Relaxed structures from a DFT study of a Si vacancy near the interface of SiO2 on the polar faces of 4H-SiC

They can include metastable forms and reference structures, such as a clean host or a free molecule. Learned potentials proposed many of the starting structures, and made any amorphous part.

A periodic cell (C91H8O63Si119, charge +1, net moment 1 μB), relaxed in r2SCAN:
281
Lattice="11.0972 0 0 -0.4268 11.089 0 -0.8096 0.6209 25.9901" pbc="T T T"
C 4.051 4.609 0.502
C 4.92 1.609 0.641
C 3.162 7.597 0.624
C 7.952 1.013 0.728
C 0.963 5.274 0.722
C 6.149 6.835 0.695
C 8.267 8.999 0.693
C 10.842 0.083 0.754
C 1.876 2.354 0.755
C 10.005 3.023 0.778
C 7.023 3.861 0.772
C 9.174 6.038 0.808
C 0.174 8.259 0.798
C 5.295 9.787 0.775
C 2.308 10.531 0.751
Si 3.615 2.872 1.226
Si 2.744 5.826 1.163
Si 6.585 2.146 1.336
Si 5.729 5.102 1.286
Si 7.845 7.292 1.342
Si 4.869 8.056 1.324
Si 1.886 8.789 1.334
Si 7.025 10.292 1.258
Si 1.45 0.632 1.369
Si 0.595 3.551 1.375
Si 8.729 4.288 1.38
Si -0.235 6.556 1.428
Si 9.974 9.47 1.365
Si 4.023 11.014 1.35
Si 9.625 1.335 1.484
C 2.74 5.813 3.123
C 6.583 2.119 3.228
C 3.609 2.869 3.159
C 5.719 5.081 3.192
C 7.866 7.287 3.23
C 4.868 8.041 3.212
C 1.894 8.775 3.227
C 7.025 10.279 3.183
C 4.024 11.004 3.234
C 1.458 0.638 3.254
C 9.593 1.356 3.324
C 0.607 3.58 3.26
C 8.725 4.325 3.258
C -0.232 6.54 3.286
C 9.991 9.489 3.252
Si 6.161 0.395 3.848
Si 3.175 1.147 3.846
Si 5.299 3.356 3.832
Si 2.33 4.096 3.814
Si 7.429 5.562 3.847
Si 4.437 6.31 3.817
Si 1.486 7.042 3.844
Si 6.582 8.538 3.825
Si 0.201 1.865 3.911
Si 8.288 2.6 3.876
Si 10.433 4.813 3.887
Si 9.572 7.773 3.88
Si 3.596 9.275 3.857
Si 0.609 9.995 3.871
Si 8.716 10.717 3.886
C 6.159 0.378 5.746
C 5.302 3.349 5.74
C 2.331 4.096 5.734
C 7.432 5.56 5.749
C 4.441 6.311 5.729
C 1.48 7.043 5.746
C 6.579 8.529 5.732
C 3.175 1.141 5.755
C 0.191 1.867 5.792
C 8.284 2.592 5.763
C 10.427 4.817 5.777
C 9.575 7.775 5.768
C 3.596 9.269 5.758
C 0.61 9.998 5.773
C 8.715 10.717 5.773
Si 1.472 0.637 6.394
Si 9.57 1.357 6.371
Si 6.571 2.099 6.361
Si 3.601 2.862 6.376
Si 0.629 3.6 6.377
Si 8.716 4.333 6.372
Si 5.716 5.081 6.354
Si 2.747 5.815 6.381
Si -0.244 6.545 6.375
Si 7.868 7.283 6.359
Si 4.875 8.033 6.368
Si 1.895 8.766 6.388
Si 10.001 9.497 6.394
Si 7.007 10.239 6.386
Si 4.026 10.991 6.38
C 9.573 1.337 8.25
C 6.551 2.072 8.249
C 8.661 4.115 8.222
C 5.706 5.081 8.247
C -0.065 6.605 8.218
C 7.741 7.411 8.202
C 1.473 0.642 8.292
C 3.602 2.857 8.282
C 0.639 3.598 8.265
C 2.748 5.814 8.288
C 4.87 8.033 8.272
C 1.9 8.777 8.287
C 10.007 9.506 8.288
C 7.005 10.247 8.287
C 4.022 10.986 8.284
Si 10.059 3.041 8.839
Si 6.932 3.805 8.822
Si 7.863 0.882 8.897
Si 4.857 1.612 8.927
Si 1.906 2.371 8.919
Si 4.014 4.58 8.916
Si 1.036 5.311 8.937
Si 6.151 6.792 8.909
Si 3.172 7.541 8.923
Si 0.184 8.285 8.922
Si 8.307 9.018 8.92
Si 5.3 9.753 8.92
Si 2.324 10.498 8.915
Si -0.662 11.227 8.902
C 10.06 3.032 10.71
C 6.936 3.798 10.68
C 7.87 0.894 10.815
C 1.903 2.393 10.829
C 4.025 4.594 10.826
C 1.046 5.327 10.848
C 6.158 6.815 10.805
C 3.183 7.556 10.835
C 0.182 8.277 10.814
C 8.298 9.021 10.815
C 5.301 9.768 10.832
C 2.318 10.509 10.809
C -0.666 11.243 10.801
C 4.859 1.625 10.865
Si 8.694 4.228 10.893
C 9.128 5.965 11.197
Si 1.471 0.663 11.415
Si 9.585 1.377 11.418
Si 6.579 2.12 11.414
Si 5.75 5.082 11.382
Si 1.893 8.791 11.437
Si 10.011 9.524 11.418
Si 7.009 10.257 11.445
Si 3.593 2.891 11.503
Si 0.61 3.604 11.455
Si 2.762 5.837 11.472
Si -0.223 6.562 11.473
Si 7.85 7.309 11.455
Si 4.891 8.053 11.48
Si 4.009 10.981 11.484
C 8.903 5.005 12.497
C 5.82 5.096 13.249
C 1.474 0.698 13.274
C 1.891 8.832 13.312
C 10.018 9.586 13.287
C 7.011 10.312 13.338
C 9.584 1.476 13.407
C 6.62 2.2 13.351
C 0.564 3.643 13.393
C 2.797 5.879 13.379
C -0.21 6.616 13.393
C 7.864 7.372 13.363
C 4.916 8.079 13.429
C 4.018 11.002 13.409
C 3.588 2.937 13.474
Si 10.249 4.877 13.747
Si 7.618 5.536 13.694
Si 8.314 2.749 13.869
Si 4.564 6.32 13.934
Si 9.599 7.86 13.906
Si 0.623 10.069 13.907
Si 8.72 10.785 13.938
Si 6.158 0.437 13.968
Si 3.162 1.166 13.979
Si 0.238 1.901 14.001
Si 5.351 3.446 13.963
Si 1.476 7.127 13.965
Si 6.636 8.587 14.029
Si 2.248 4.223 14.056
Si 3.559 9.242 14.058
C 8.7 4.339 14.832
H 1.363 7.216 15.41
O 9.516 8 15.533
O 6.06 0.496 15.578
O 2.952 1.048 15.608
O 5.575 3.644 15.585
O 4.819 6.167 15.555
O 0.665 10.236 15.55
O 8.734 10.578 15.572
O 0.425 1.683 15.657
O 1.966 4.508 15.666
O 6.962 8.658 15.66
O 3.334 8.969 15.672
H 8.643 4.258 15.919
Si 1.528 0.565 16.245
Si 8.474 9.077 16.181
Si 5.202 4.917 16.528
H 10.431 1.794 17.143
Si 2.406 5.137 17.112
O 2.484 6.752 17.128
Si 3.09 8.263 17.137
Si 6.232 0.786 17.152
O 7.475 1.812 17.29
O 3.884 4.538 17.376
O 4.903 1.502 17.747
O 6.283 5.294 17.656
O 8.764 9.037 17.741
O 1.646 0.433 17.841
O 4.559 8.207 17.789
O 6.086 10.44 17.858
O 10.021 1.543 17.981
O 2.089 9.121 18.074
O 1.509 4.584 18.334
Si 8.612 2.187 18.388
O 8.736 3.815 18.462
Si 5.592 9.098 18.638
O 8.965 6.522 18.674
Si 8.404 8.023 18.952
O 6.791 8.093 19.039
Si 1.477 10.339 18.957
Si 4.567 2.242 19.159
O 3.003 2.617 19.288
Si 5.902 5.064 19.261
O 5.497 3.513 19.426
Si 8.727 5.109 19.451
Si 1.887 3.712 19.668
H 4.851 5.967 19.721
O 0.066 10.027 19.664
O 8.139 1.503 19.776
O 4.864 9.581 19.979
O 7.258 5.256 20.12
O 0.536 2.997 20.202
O 2.512 10.689 20.172
O 4.982 1.18 20.293
O 9.05 8.599 20.298
O 9.827 4.883 20.603
Si 4.064 10.785 20.677
Si 10.089 9.713 20.834
O 2.433 4.672 20.882
Si 8.658 1.195 21.277
Si -0.514 3.618 21.287
O 9.245 11.016 21.295
O 9.512 2.505 21.723
O 1.045 6.72 21.752
O -0.243 9.045 22.096
O 7.346 0.945 22.212
Si 1.645 5.271 22.176
O 4.517 10.679 22.227
O 0.402 4.24 22.491
Si 0.178 7.645 22.763
Si 5.625 11.525 23.074
O 9.955 6.789 23.2
O 2.524 5.528 23.51
O 5.224 1.567 23.844
O 8.83 4.44 24.095
O 1.121 7.907 24.059
O 4.068 3.681 24.212
O 9.761 2.007 24.308
O 5.078 5.96 24.313
O 3.926 8.15 24.265
O 6.667 8.223 24.272
O 2.389 10.092 24.332
O 8.705 10.347 24.325
O 6.161 10.637 24.299
O -0.007 11.209 24.326
O 2.613 1.555 24.36
Si 9.584 5.86 24.464
Si 3.667 5.161 24.603
Si 4.059 2.187 24.746
Si 5.314 7.486 24.815
Si 2.434 8.536 24.764
Si 7.31 9.646 24.827
Si 1.493 11.291 24.896
Si 9.626 11.6 24.877
Si 8.795 3.099 25.036
O 7.444 2.114 25.321
O -0.101 5.641 25.281
O 8.541 6.743 25.35
H 0.984 2.987 25.649
H 6.245 4.472 25.667
H -0.654 8.831 25.692
H 4.452 10.418 25.672

A periodic cell (C91H8O63Si119, charge +2), relaxed in r2SCAN:
281
Lattice="11.0972 0 0 -0.4268 11.089 0 -0.8096 0.6209 25.9901" pbc="T T T"
C 4.056 4.626 0.5
C 4.929 1.624 0.645
C 3.17 7.616 0.625
C 7.958 1.03 0.732
C 1.884 2.371 0.749
C 0.969 5.292 0.715
C 6.154 6.853 0.695
C 8.274 9.019 0.694
C 10.848 0.104 0.755
C 10.01 3.041 0.776
C 7.027 3.878 0.771
C 9.181 6.057 0.803
C 0.183 8.282 0.798
C 5.302 9.805 0.782
C 2.316 10.548 0.755
Si 3.623 2.888 1.218
Si 2.75 5.845 1.154
Si 6.592 2.163 1.336
Si 5.731 5.12 1.276
Si 7.85 7.312 1.331
Si 4.876 8.074 1.323
Si 1.896 8.807 1.333
Si 7.032 10.309 1.258
Si 1.457 0.65 1.363
Si 0.603 3.568 1.361
Si 8.734 4.306 1.367
Si -0.227 6.577 1.415
Si 9.981 9.493 1.359
Si 4.031 11.032 1.353
Si 9.631 1.356 1.481
C 2.743 5.834 3.126
C 6.593 2.139 3.237
C 3.616 2.886 3.157
C 5.72 5.1 3.188
C 7.874 7.308 3.226
C 4.879 8.06 3.222
C 1.903 8.791 3.236
C 7.033 10.297 3.195
C 4.034 11.023 3.243
C 1.467 0.658 3.253
C 9.598 1.381 3.327
C 0.618 3.598 3.251
C 8.731 4.348 3.252
C -0.226 6.562 3.279
C 9.999 9.515 3.251
Si 3.184 1.167 3.844
Si 5.305 3.374 3.827
Si 2.339 4.114 3.805
Si 7.428 5.583 3.822
Si 4.44 6.33 3.812
Si 1.486 7.06 3.841
Si 6.594 8.555 3.828
Si 6.17 0.415 3.854
Si 0.21 1.885 3.903
Si 8.296 2.627 3.874
Si 10.445 4.831 3.857
Si 9.579 7.8 3.857
Si 3.606 9.294 3.861
Si 0.619 10.018 3.866
Si 8.724 10.744 3.885
C 5.309 3.367 5.738
C 2.34 4.114 5.727
C 7.429 5.585 5.73
C 4.438 6.331 5.73
C 6.175 0.402 5.761
C 3.186 1.159 5.757
C 0.202 1.888 5.787
C 8.298 2.637 5.783
C 10.44 4.837 5.752
C 1.467 7.058 5.771
C 9.581 7.807 5.755
C 6.601 8.54 5.761
C 3.607 9.284 5.77
C 0.623 10.021 5.771
C 8.725 10.754 5.777
Si 8.726 4.377 6.316
Si 5.709 5.097 6.341
Si -0.256 6.562 6.33
Si 7.885 7.294 6.321
Si 1.485 0.66 6.392
Si 9.583 1.396 6.375
Si 6.583 2.129 6.369
Si 3.609 2.879 6.375
Si 0.644 3.614 6.36
Si 2.744 5.829 6.379
Si 4.885 8.046 6.373
Si 1.9 8.786 6.389
Si 10.014 9.537 6.381
Si 7.024 10.263 6.394
Si 4.038 11.012 6.386
C 0.649 3.619 8.247
C 5.695 5.102 8.235
C 1.481 0.665 8.29
C 9.571 1.433 8.255
C 6.609 2.14 8.26
C 3.612 2.878 8.283
C 8.78 4.588 8.281
C 2.698 5.84 8.287
C -0.48 6.503 8.303
C 8.051 7.137 8.292
C 4.928 8.031 8.276
C 1.879 8.754 8.287
C 10.015 9.552 8.275
C 7.04 10.229 8.293
C 4.042 11.004 8.291
C 9.148 6.079 8.429
Si 10.053 3.159 8.833
Si 6.989 3.903 8.819
Si 7.887 0.904 8.913
Si 4.888 1.652 8.938
Si 1.915 2.392 8.923
Si 3.996 4.602 8.919
Si 0.973 5.329 8.913
Si 6.215 6.775 8.889
Si 3.193 7.546 8.921
Si 0.134 8.281 8.902
Si 8.349 8.993 8.903
Si 5.322 9.764 8.925
Si 2.322 10.507 8.918
Si -0.662 11.29 8.906
C 10.05 3.122 10.697
C 6.99 3.868 10.672
C 7.883 0.916 10.824
C 1.903 2.42 10.833
C 4.024 4.617 10.828
C 0.99 5.357 10.828
C 6.224 6.811 10.79
C 3.205 7.564 10.828
C 0.168 8.287 10.795
C 8.321 9.022 10.8
C 5.316 9.779 10.829
C 2.322 10.521 10.806
C -0.668 11.29 10.799
C 4.881 1.656 10.868
Si 8.718 4.312 11.114
Si 1.476 0.683 11.421
Si 5.761 5.095 11.407
Si 1.905 8.798 11.43
Si 10.019 9.564 11.419
Si 9.582 1.426 11.461
Si 6.604 2.154 11.454
Si 3.598 2.905 11.515
Si 0.603 3.625 11.478
Si 2.752 5.856 11.472
Si -0.268 6.595 11.478
Si 7.901 7.325 11.468
Si 4.919 8.064 11.481
Si 7.018 10.274 11.453
Si 4.022 10.998 11.488
C 8.754 4.421 12.82
C 1.478 0.689 13.272
C 5.815 5.089 13.276
C -0.297 6.552 13.349
C 7.909 7.284 13.332
C 1.876 8.805 13.299
C 10.017 9.577 13.282
C 7.024 10.29 13.335
C 9.584 1.477 13.426
C 6.625 2.197 13.375
C 0.56 3.638 13.419
C 2.776 5.868 13.371
C 4.925 8.061 13.415
C 4.022 10.99 13.406
C 3.582 2.93 13.474
Si 7.624 5.456 13.832
Si 8.354 2.897 13.871
Si 10.203 4.806 13.888
Si 4.553 6.307 13.943
Si 1.434 7.091 13.925
Si 9.599 7.849 13.905
Si 0.623 10.063 13.906
Si 6.169 0.442 13.979
Si 3.164 1.155 13.982
Si 0.231 1.883 14.011
Si 5.346 3.422 13.981
Si 6.654 8.553 13.999
Si 8.726 10.798 13.951
Si 2.244 4.205 14.068
Si 3.557 9.227 14.051
C 8.709 4.403 15.144
H 1.247 7.162 15.368
O 9.539 7.985 15.524
O 0.671 10.226 15.545
O 6.058 0.461 15.585
O 2.956 1.034 15.607
O 5.528 3.637 15.602
O 4.8 6.166 15.561
O 6.991 8.589 15.618
O 8.73 10.55 15.578
O 0.433 1.672 15.661
O 1.967 4.497 15.67
O 3.321 8.94 15.654
H 8.677 4.402 16.23
Si 8.482 9.048 16.18
Si 1.532 0.557 16.251
Si 5.184 4.918 16.545
H 10.414 1.798 17.143
Si 2.386 5.138 17.12
O 2.44 6.755 17.089
Si 3.077 8.252 17.133
Si 6.224 0.759 17.162
O 7.455 1.792 17.31
O 3.866 4.561 17.4
O 6.27 5.294 17.666
O 8.749 8.996 17.739
O 1.645 0.426 17.844
O 4.885 1.46 17.756
O 4.544 8.184 17.783
O 6.083 10.404 17.851
O 10.009 1.53 17.977
O 2.085 9.12 18.066
O 1.489 4.585 18.339
Si 8.599 2.166 18.398
O 8.72 3.791 18.5
Si 5.577 9.074 18.643
O 8.948 6.499 18.694
Si 8.387 7.999 18.965
Si 1.469 10.33 18.961
O 6.774 8.071 19.051
Si 4.553 2.222 19.159
O 2.989 2.609 19.274
Si 5.887 5.047 19.272
O 5.489 3.491 19.41
Si 8.709 5.09 19.48
O 0.051 10.014 19.65
Si 1.877 3.703 19.666
H 4.832 5.942 19.737
O 8.137 1.468 19.782
O 4.842 9.569 19.974
O 7.237 5.239 20.141
O 0.525 2.992 20.205
O 2.495 10.673 20.183
O 4.959 1.172 20.307
O 9.039 8.592 20.302
O 9.813 4.877 20.63
Si 4.049 10.772 20.682
Si 10.085 9.704 20.829
O 2.431 4.658 20.881
Si 8.658 1.179 21.282
Si -0.52 3.609 21.296
O 9.249 11.004 21.309
O 9.507 2.492 21.73
O 1.054 6.714 21.751
O -0.23 9.044 22.087
O 7.346 0.932 22.219
Si 1.645 5.26 22.174
O 4.516 10.662 22.23
O 0.402 4.233 22.499
Si 0.191 7.648 22.754
Si 5.62 11.518 23.069
O 9.964 6.799 23.196
O 2.527 5.521 23.509
O 5.22 1.564 23.84
O 8.825 4.459 24.098
O 1.132 7.916 24.056
O 4.098 3.694 24.223
O 9.765 2.026 24.31
O 5.084 5.977 24.314
O 3.934 8.17 24.265
O 6.68 8.234 24.277
O 2.396 10.111 24.335
O 8.709 10.366 24.329
O 6.155 10.645 24.31
O -0.001 11.225 24.332
O 2.614 1.579 24.369
Si 9.591 5.874 24.457
Si 3.675 5.173 24.595
Si 4.069 2.197 24.743
Si 5.321 7.504 24.809
Si 2.44 8.553 24.757
Si 7.314 9.662 24.824
Si 1.499 11.309 24.895
Si 9.63 11.619 24.873
Si 8.794 3.115 25.032
O 7.445 2.129 25.326
O -0.095 5.649 25.279
O 8.559 6.767 25.349
H 0.995 3.001 25.643
H 6.245 4.484 25.666
H -0.641 8.857 25.692
H 4.46 10.436 25.679

A periodic cell (C91H8O63Si119, charge +4), relaxed in r2SCAN:
281
Lattice="11.0972 0 0 -0.4268 11.089 0 -0.8096 0.6209 25.9901" pbc="T T T"
C 4.045 4.612 0.503
C 4.92 1.612 0.646
C 3.162 7.603 0.617
C 7.956 1.019 0.716
C 0.946 5.261 0.697
C 6.157 6.835 0.694
C 8.273 9.002 0.692
C 2.308 10.54 0.747
C 10.841 0.088 0.754
C 1.872 2.364 0.757
C 9.997 3.02 0.778
C 7.016 3.86 0.776
C 9.189 6.022 0.782
C 0.181 8.263 0.797
C 5.294 9.792 0.769
Si 3.611 2.881 1.229
Si 2.748 5.846 1.165
Si 6.571 2.151 1.35
Si 5.721 5.11 1.294
Si 4.867 8.066 1.323
Si 1.893 8.806 1.335
Si 7.015 10.3 1.256
Si 1.445 0.639 1.37
Si 0.576 3.547 1.39
Si 8.718 4.28 1.391
Si 7.833 7.318 1.355
Si 9.969 9.486 1.37
Si 4.018 11.023 1.351
Si 9.619 1.34 1.497
Si -0.236 6.588 1.453
C 2.732 5.817 3.122
C 6.59 2.122 3.242
C 3.607 2.873 3.162
C 5.72 5.085 3.203
C 7.871 7.285 3.237
C 4.866 8.043 3.211
C 1.894 8.78 3.228
C 7.026 10.283 3.181
C 4.025 11.007 3.235
C 1.457 0.644 3.255
C 9.588 1.366 3.338
C 0.6 3.588 3.271
C 8.723 4.331 3.269
C -0.237 6.54 3.296
C 9.993 9.495 3.254
Si 3.173 1.153 3.85
Si 5.294 3.36 3.84
Si 2.327 4.1 3.818
Si 4.434 6.315 3.819
Si 1.486 7.051 3.845
Si 6.576 8.547 3.828
Si 6.156 0.399 3.855
Si 0.199 1.868 3.921
Si 8.287 2.615 3.913
Si 10.419 4.814 3.912
Si 7.428 5.56 3.873
Si 9.568 7.788 3.891
Si 3.595 9.283 3.86
Si 0.609 10.005 3.876
Si 8.713 10.726 3.892
C 6.159 0.382 5.748
C 5.302 3.351 5.743
C 2.33 4.099 5.736
C 4.439 6.314 5.729
C 1.48 7.048 5.748
C 6.573 8.539 5.731
C 3.175 1.143 5.757
C 0.193 1.87 5.798
C 8.291 2.624 5.816
C 10.419 4.821 5.811
C 7.438 5.562 5.787
C 9.575 7.785 5.773
C 3.596 9.274 5.758
C 0.612 10.004 5.774
C 8.713 10.723 5.774
Si 1.476 0.64 6.402
Si 9.574 1.359 6.38
Si 6.569 2.1 6.371
Si 3.602 2.862 6.381
Si 0.634 3.6 6.383
Si 5.712 5.081 6.359
Si 2.746 5.816 6.379
Si -0.246 6.555 6.375
Si 7.873 7.291 6.37
Si 4.872 8.034 6.369
Si 1.895 8.771 6.39
Si 10.004 9.509 6.397
Si 7.007 10.246 6.391
Si 4.026 10.994 6.388
Si 8.724 4.36 6.486
C 5.697 5.076 8.248
C -0.048 6.623 8.211
C 7.733 7.444 8.2
C 1.474 0.642 8.296
C 9.578 1.315 8.252
C 6.533 2.052 8.252
C 3.602 2.855 8.284
C 0.638 3.589 8.269
C 2.742 5.819 8.282
C 4.871 8.038 8.267
C 1.906 8.777 8.283
C 10.011 9.515 8.287
C 6.998 10.254 8.285
C 4.016 10.982 8.289
C 8.681 4.189 8.415
Si 10.079 2.98 8.836
Si 6.886 3.762 8.819
Si 7.864 0.883 8.911
Si 4.849 1.605 8.942
Si 1.914 2.365 8.928
Si 4.002 4.573 8.923
Si 1.031 5.304 8.938
Si 6.154 6.789 8.909
Si 3.17 7.539 8.932
Si 0.18 8.301 8.926
Si 8.314 9.034 8.923
Si 5.297 9.755 8.929
Si 2.323 10.501 8.928
Si -0.655 11.227 8.916
Si 8.728 4.382 10.338
C 10.034 3.098 10.731
C 6.978 3.842 10.695
C 7.871 0.912 10.823
C 1.907 2.398 10.829
C 4.022 4.597 10.821
C 1.054 5.334 10.838
C 6.149 6.825 10.794
C 3.182 7.562 10.835
C 0.191 8.312 10.804
C 8.299 9.054 10.805
C 5.301 9.776 10.833
C 2.322 10.522 10.814
C -0.673 11.276 10.814
C 4.875 1.645 10.878
C 9.145 6.035 11.156
Si 1.472 0.672 11.428
Si 9.568 1.42 11.435
Si 6.606 2.15 11.428
Si 0.612 3.609 11.442
Si 5.745 5.086 11.364
Si -0.169 6.602 11.441
Si 7.818 7.365 11.421
Si 1.903 8.807 11.447
Si 10.011 9.549 11.426
Si 3.595 2.895 11.518
Si 2.771 5.842 11.478
Si 4.883 8.064 11.487
Si 7.003 10.274 11.454
Si 4.014 10.992 11.496
C 8.959 5.232 12.316
C 5.798 5.077 13.223
C 1.473 0.691 13.28
C 7.87 7.354 13.323
C 1.881 8.818 13.316
C 10.02 9.571 13.286
C 7.009 10.288 13.34
C 9.58 1.447 13.442
C 6.61 2.169 13.378
C 0.572 3.621 13.369
C 2.791 5.87 13.379
C -0.22 6.608 13.352
C 4.912 8.067 13.424
C 4.008 10.984 13.411
C 3.585 2.929 13.484
Si 7.576 5.502 13.602
Si 10.271 4.833 13.658
Si 4.555 6.313 13.94
Si 9.598 7.849 13.9
Si 0.622 10.062 13.921
Si 6.14 0.396 13.985
Si 3.16 1.153 13.996
Si 0.243 1.883 14.022
Si 8.277 2.615 13.975
Si 5.345 3.429 13.982
Si 1.472 7.111 13.976
Si 6.627 8.562 14.037
Si 8.719 10.746 13.952
Si 2.249 4.215 14.07
Si 3.55 9.226 14.072
C 8.695 4.325 14.67
H 1.321 7.19 15.418
O 4.832 6.157 15.546
O 9.506 7.957 15.519
O 6.054 0.461 15.585
O 2.957 1.029 15.617
O 5.615 3.656 15.583
O 0.655 10.235 15.556
O 8.732 10.536 15.576
O 0.444 1.693 15.665
O 1.938 4.503 15.661
O 6.965 8.614 15.653
O 3.324 8.942 15.671
H 8.658 4.328 15.766
Si 8.473 9.038 16.194
Si 1.531 0.558 16.265
Si 5.207 4.917 16.542
Si 2.397 5.122 17.119
O 2.481 6.736 17.114
Si 6.251 0.757 17.165
O 7.512 1.775 17.247
Si 3.089 8.247 17.153
H -0.571 1.894 17.274
O 3.876 4.512 17.347
O 6.277 5.302 17.668
O 8.77 9.003 17.745
O 4.931 1.487 17.755
O 4.563 8.192 17.786
O 1.648 0.428 17.854
O 6.108 10.41 17.86
O 10.037 1.53 18.019
O 2.086 9.113 18.073
O 1.509 4.561 18.339
Si 8.614 2.177 18.383
O 8.731 3.805 18.426
Si 5.598 9.075 18.648
O 8.972 6.501 18.662
Si 8.406 7.993 18.963
O 6.793 8.067 19.047
Si 1.475 10.326 18.968
Si 4.582 2.227 19.167
O 3.018 2.605 19.283
Si 5.91 5.055 19.28
O 5.511 3.501 19.42
Si 8.735 5.088 19.435
Si 1.898 3.688 19.673
H 4.855 5.95 19.747
O 0.057 10.015 19.658
O 8.11 1.502 19.765
O 4.863 9.567 19.98
O 7.276 5.237 20.123
O 0.555 2.964 20.215
O 2.506 10.673 20.182
O 4.984 1.164 20.304
O 9.056 8.569 20.307
O 9.843 4.854 20.578
Si 4.059 10.768 20.676
Si 10.079 9.706 20.824
O 2.433 4.656 20.889
Si 8.644 1.186 21.259
Si -0.511 3.593 21.276
O 9.222 11.001 21.281
O 9.507 2.488 21.72
O 1.047 6.717 21.753
O -0.244 9.058 22.099
O 7.343 0.939 22.217
Si 1.634 5.258 22.168
O 4.508 10.66 22.232
O 0.385 4.238 22.495
Si 0.183 7.657 22.742
Si 5.619 11.51 23.058
O 9.951 6.801 23.191
O 2.504 5.513 23.522
O 5.226 1.543 23.862
O 8.808 4.447 24.104
O 1.118 7.913 24.057
O 4.098 3.684 24.225
O 9.745 2.007 24.311
O 5.079 5.961 24.318
O 3.936 8.161 24.268
O 6.695 8.202 24.289
O 2.4 10.104 24.336
O 8.713 10.338 24.333
O 6.157 10.622 24.297
O -0.006 11.214 24.328
O 2.604 1.577 24.371
Si 9.573 5.861 24.424
Si 3.666 5.161 24.584
Si 4.064 2.186 24.736
Si 2.436 8.543 24.739
Si 5.319 7.487 24.801
Si 7.312 9.645 24.811
Si 1.495 11.301 24.881
Si 9.626 11.598 24.864
Si 8.783 3.096 25.028
O 7.428 2.112 25.333
O -0.127 5.697 25.298
O 8.562 6.747 25.37
H 0.975 3.004 25.651
H 6.237 4.466 25.671
H -0.65 8.824 25.692
H 4.454 10.421 25.665
